Relaxed structures from a DFT study of these cases:
- B in place of one Si atom in the top plane of the Si-terminated tetragonal WSi2(112) surface
- B in place of one Si atom 0.5 Å below the Si-terminated tetragonal WSi2(112) surface
- B in place of one Si atom 2.5 Å below the Si-terminated tetragonal WSi2(112) surface
- B in place of one Si atom 4.4 Å below the Si-terminated tetragonal WSi2(112) surface

They can include metastable forms, forms that only their symmetry keeps from distorting, and reference structures, such as a clean host or a free molecule. Many lattices were held, and may come from another functional. Learned potentials proposed many of the starting structures, and made any amorphous part.

A slab (1 B, 47 Si and 20 W atoms), relaxed in rev-vdW-DF2 with the first 20 atoms held:
68
Lattice="9.1245 0 0 -4.5622 9.0855 0 0 0 24" pbc="T T F"
Si 2.281 3.577 5.5
Si 6.843 3.577 5.5
Si -2.281 8.12 5.5
Si 2.281 8.12 5.5
Si 0 2.423 6.17
Si 4.562 2.423 6.17
Si 0 6.966 6.17
Si 4.562 6.966 6.17
W 2.281 1.302 6.821
W 6.843 1.302 6.821
W -2.281 5.844 6.821
W 2.281 5.844 6.821
Si 0 0.18 7.473
Si 4.562 0.18 7.473
Si 0 4.723 7.473
Si 4.562 4.723 7.473
Si 2.281 3.569 8.143
Si 6.843 3.569 8.143
Si -2.281 8.111 8.143
Si 2.281 8.111 8.143
W -0.001 2.44 8.817
W 4.562 2.442 8.814
W 0.001 6.98 8.816
W 4.563 6.981 8.817
Si 2.28 1.304 9.422
Si 6.841 1.3 9.416
Si -2.282 5.843 9.417
Si 2.281 5.843 9.421
Si -0.001 0.155 10.106
Si 4.557 0.157 10.11
Si 0.005 4.7 10.11
Si 4.568 4.705 10.126
W 2.289 3.576 10.773
W 6.843 3.567 10.765
W -2.283 8.107 10.761
W 2.275 8.111 10.77
Si 0.012 2.444 11.461
Si 4.566 2.45 11.458
Si 0 6.98 11.459
Si 4.558 6.979 11.46
Si 2.262 1.289 12.1
Si 6.84 1.281 12.084
Si -2.28 5.837 12.095
Si 2.302 5.847 12.116
W 0.001 0.152 12.721
W 4.543 0.165 12.727
W 0.017 4.711 12.736
W 4.565 4.687 12.777
Si 7.027 3.514 13.297
Si 2.284 3.553 13.358
Si -2.294 8.08 13.352
Si 2.259 8.119 13.379
Si 4.428 2.336 14.165
Si -0.006 7.01 14.24
Si 4.541 7.04 14.197
Si -0.039 2.47 14.335
W 6.82 1.278 14.607
W -2.31 5.825 14.638
W 2.249 1.24 14.683
W 2.271 5.807 14.672
B 5.788 3.609 14.838
Si 4.578 0.149 15.379
Si -0.044 0.175 15.355
Si -0.104 4.776 15.417
Si 4.531 4.978 15.544
Si 1.961 3.473 15.825
Si -2.198 8.013 15.869
Si 2.351 8.073 15.902

A slab (1 B, 47 Si and 20 W atoms), relaxed in rev-vdW-DF2 with the first 20 atoms held:
68
Lattice="9.1245 0 0 -4.5622 9.0855 0 0 0 24" pbc="T T F"
Si 2.281 3.577 5.5
Si 6.843 3.577 5.5
Si -2.281 8.12 5.5
Si 2.281 8.12 5.5
Si 0 2.423 6.17
Si 4.562 2.423 6.17
Si 0 6.966 6.17
Si 4.562 6.966 6.17
W 2.281 1.302 6.821
W 6.843 1.302 6.821
W -2.281 5.844 6.821
W 2.281 5.844 6.821
Si 0 0.18 7.473
Si 4.562 0.18 7.473
Si 0 4.723 7.473
Si 4.562 4.723 7.473
Si 2.281 3.569 8.143
Si 6.843 3.569 8.143
Si -2.281 8.111 8.143
Si 2.281 8.111 8.143
W 0 2.44 8.812
W 4.562 2.436 8.81
W 0 6.98 8.817
W 4.562 6.978 8.807
Si 2.281 1.302 9.419
Si 6.843 1.302 9.418
Si -2.281 5.843 9.419
Si 2.279 5.843 9.419
Si 0.001 0.161 10.099
Si 4.564 0.157 10.112
Si 0.002 4.7 10.119
Si 4.564 4.695 10.114
W 2.283 3.57 10.763
W 6.841 3.57 10.763
W -2.285 8.111 10.76
W 2.286 8.111 10.761
Si 4.563 6.989 11.432
Si 4.563 2.437 11.455
Si 0.001 2.454 11.478
Si 0 6.988 11.481
Si 2.262 1.295 12.097
Si 6.865 1.295 12.096
Si -2.27 5.835 12.109
Si 2.273 5.835 12.108
W 0.002 0.154 12.72
W 4.564 0.18 12.716
W -0.001 4.703 12.74
W 4.562 4.701 12.735
Si -2.184 8.086 13.336
Si 2.182 8.085 13.337
Si 2.278 3.552 13.353
Si 6.86 3.551 13.358
Si 4.565 6.966 14.044
Si 4.551 2.444 14.249
Si -0.008 2.419 14.301
Si 0.004 7.061 14.453
W 2.239 1.245 14.651
W 6.894 1.244 14.65
W -2.31 5.822 14.671
W 2.314 5.821 14.671
B 0.002 0.317 15.05
Si 4.563 0.217 15.397
Si -0.032 4.745 15.354
Si 4.538 4.718 15.359
Si -2.933 8.097 15.715
Si 2.94 8.097 15.711
Si 2.113 3.473 15.843
Si 6.655 3.459 15.846

A slab (1 B, 47 Si and 20 W atoms), relaxed in rev-vdW-DF2 with the first 20 atoms held:
68
Lattice="9.1245 0 0 -4.5622 9.0855 0 0 0 24" pbc="T T F"
Si 2.281 3.577 5.5
Si 6.843 3.577 5.5
Si -2.281 8.12 5.5
Si 2.281 8.12 5.5
Si 0 2.423 6.17
Si 4.562 2.423 6.17
Si 0 6.966 6.17
Si 4.562 6.966 6.17
W 2.281 1.302 6.821
W 6.843 1.302 6.821
W -2.281 5.844 6.821
W 2.281 5.844 6.821
Si 0 0.18 7.473
Si 4.562 0.18 7.473
Si 0 4.723 7.473
Si 4.562 4.723 7.473
Si 2.281 3.569 8.143
Si 6.843 3.569 8.143
Si -2.281 8.111 8.143
Si 2.281 8.111 8.143
W 0 2.439 8.814
W 4.562 2.435 8.811
W 0 6.981 8.818
W 4.562 6.98 8.806
Si 2.28 1.301 9.419
Si 6.843 1.301 9.419
Si -2.28 5.843 9.419
Si 2.279 5.844 9.419
Si 0.002 0.162 10.104
Si 4.565 0.156 10.113
Si 0.001 4.7 10.118
Si 4.563 4.695 10.112
W 2.285 3.569 10.762
W 6.841 3.569 10.762
W -2.286 8.111 10.764
W 2.288 8.112 10.763
Si 4.562 6.989 11.428
Si 4.562 2.433 11.453
Si 0 2.452 11.48
Si 0 6.988 11.481
Si 2.26 1.297 12.1
Si 6.869 1.297 12.1
Si -2.268 5.834 12.107
Si 2.271 5.834 12.106
W 0.002 0.149 12.735
W 4.564 0.179 12.718
W 0.002 4.702 12.734
W 4.564 4.699 12.727
Si -2.169 8.084 13.332
Si 2.173 8.085 13.333
Si 2.271 3.554 13.357
Si 6.854 3.553 13.36
Si 4.564 6.931 14.018
Si 0.004 2.445 14.315
Si 4.566 2.455 14.251
Si 0.001 7.065 14.477
W 2.239 1.258 14.65
W 6.89 1.258 14.652
W -2.309 5.818 14.673
W 2.315 5.82 14.672
B 0 0.387 15.067
Si 0.008 4.734 15.35
Si 4.563 0.232 15.403
Si 4.567 4.698 15.353
Si -2.977 8.108 15.677
Si 2.976 8.105 15.681
Si 2.326 3.481 15.86
Si 6.843 3.484 15.867

A slab (1 B, 47 Si and 20 W atoms), relaxed in rev-vdW-DF2 with the first 20 atoms held:
68
Lattice="9.1245 0 0 -4.5622 9.0855 0 0 0 24" pbc="T T F"
Si 2.281 3.577 5.5
Si 6.843 3.577 5.5
Si -2.281 8.12 5.5
Si 2.281 8.12 5.5
Si 0 2.423 6.17
Si 4.562 2.423 6.17
Si 0 6.966 6.17
Si 4.562 6.966 6.17
W 2.281 1.302 6.821
W 6.843 1.302 6.821
W -2.281 5.844 6.821
W 2.281 5.844 6.821
Si 0 0.18 7.473
Si 4.562 0.18 7.473
Si 0 4.723 7.473
Si 4.562 4.723 7.473
Si 2.281 3.569 8.143
Si 6.843 3.569 8.143
Si -2.281 8.111 8.143
Si 2.281 8.111 8.143
W -0.007 2.441 8.814
W 4.568 2.441 8.814
W 0 6.978 8.815
W 4.562 6.978 8.815
Si 2.281 1.303 9.415
Si 6.843 1.305 9.429
Si -2.283 5.836 9.412
Si 2.28 5.844 9.42
Si -0.001 0.159 10.111
Si 4.567 0.16 10.113
Si 0.001 4.693 10.11
Si 4.564 4.694 10.111
W -2.28 8.114 10.74
W 2.281 3.569 10.755
W 6.843 3.573 10.818
W 2.281 8.115 10.762
Si -0.008 2.441 11.47
Si 4.572 2.441 11.468
Si 0.005 6.978 11.457
Si 4.559 6.976 11.456
Si 2.279 1.291 12.084
Si 2.281 5.825 12.093
Si -2.278 5.861 12.061
Si 6.848 1.338 12.156
W 0.01 0.147 12.72
W 4.558 0.154 12.724
W -0.026 4.687 12.735
W 4.588 4.687 12.736
B 6.85 3.94 13.115
Si 2.287 3.538 13.324
Si -2.277 8.101 13.333
Si 2.283 8.054 13.329
Si -0.06 2.435 14.208
Si 4.568 2.411 14.196
Si 4.565 7.01 14.246
Si -0.001 7.012 14.253
W 2.281 1.262 14.648
W -2.273 5.821 14.582
W 2.284 5.788 14.647
W 6.849 1.119 14.673
Si 0.014 0.149 15.35
Si 6.692 3.432 15.262
Si 4.525 0.147 15.357
Si -0.041 4.745 15.356
Si 4.548 4.755 15.361
Si 2.09 3.459 15.797
Si -2.356 8.01 15.856
Si 2.205 7.992 15.869

A slab (1 B, 47 Si and 20 W atoms), relaxed in rev-vdW-DF2 with the first 20 atoms held:
68
Lattice="9.1245 0 0 -4.5622 9.0855 0 0 0 24" pbc="T T F"
Si 2.281 3.577 5.5
Si 6.843 3.577 5.5
Si -2.281 8.12 5.5
Si 2.281 8.12 5.5
Si 0 2.423 6.17
Si 4.562 2.423 6.17
Si 0 6.966 6.17
Si 4.562 6.966 6.17
W 2.281 1.302 6.821
W 6.843 1.302 6.821
W -2.281 5.844 6.821
W 2.281 5.844 6.821
Si 0 0.18 7.473
Si 4.562 0.18 7.473
Si 0 4.723 7.473
Si 4.562 4.723 7.473
Si 2.281 3.569 8.143
Si 6.843 3.569 8.143
Si -2.281 8.111 8.143
Si 2.281 8.111 8.143
W -0.001 2.439 8.806
W 4.561 2.435 8.828
W -0.001 6.982 8.81
W 4.562 6.984 8.802
Si 2.285 1.299 9.415
Si 6.838 1.299 9.415
Si -2.286 5.839 9.415
Si 2.284 5.84 9.415
Si 0.001 0.159 10.109
Si 0.001 4.696 10.104
Si 4.564 4.668 10.114
Si 4.563 0.226 10.153
W -2.281 8.11 10.748
W 2.279 8.11 10.748
W 2.31 3.555 10.753
W 6.812 3.555 10.753
B 4.562 2.581 11.322
Si 0.001 6.99 11.444
Si 4.563 6.979 11.449
Si 0.001 2.44 11.451
Si 2.359 1.322 12.064
Si 6.763 1.323 12.065
Si -2.286 5.832 12.084
Si 2.285 5.831 12.083
W -0.001 0.165 12.713
W 4.562 0.161 12.725
W -0.001 4.701 12.714
W 4.562 4.66 12.693
Si 2.286 3.543 13.321
Si 6.851 3.544 13.322
Si -2.287 8.1 13.323
Si 2.293 8.101 13.32
Si 4.546 2.437 14.094
Si -0.018 2.453 14.217
Si -0.017 7.017 14.207
Si 4.55 7.007 14.231
W 2.285 1.256 14.636
W 6.85 1.254 14.637
W -2.276 5.802 14.637
W 2.284 5.799 14.636
Si -0.034 0.188 15.34
Si 4.526 0.212 15.345
Si -0.043 4.742 15.341
Si 4.513 4.734 15.318
Si 6.527 3.449 15.801
Si 2.027 3.461 15.81
Si -2.485 8.009 15.823
Si 2.032 8.003 15.812
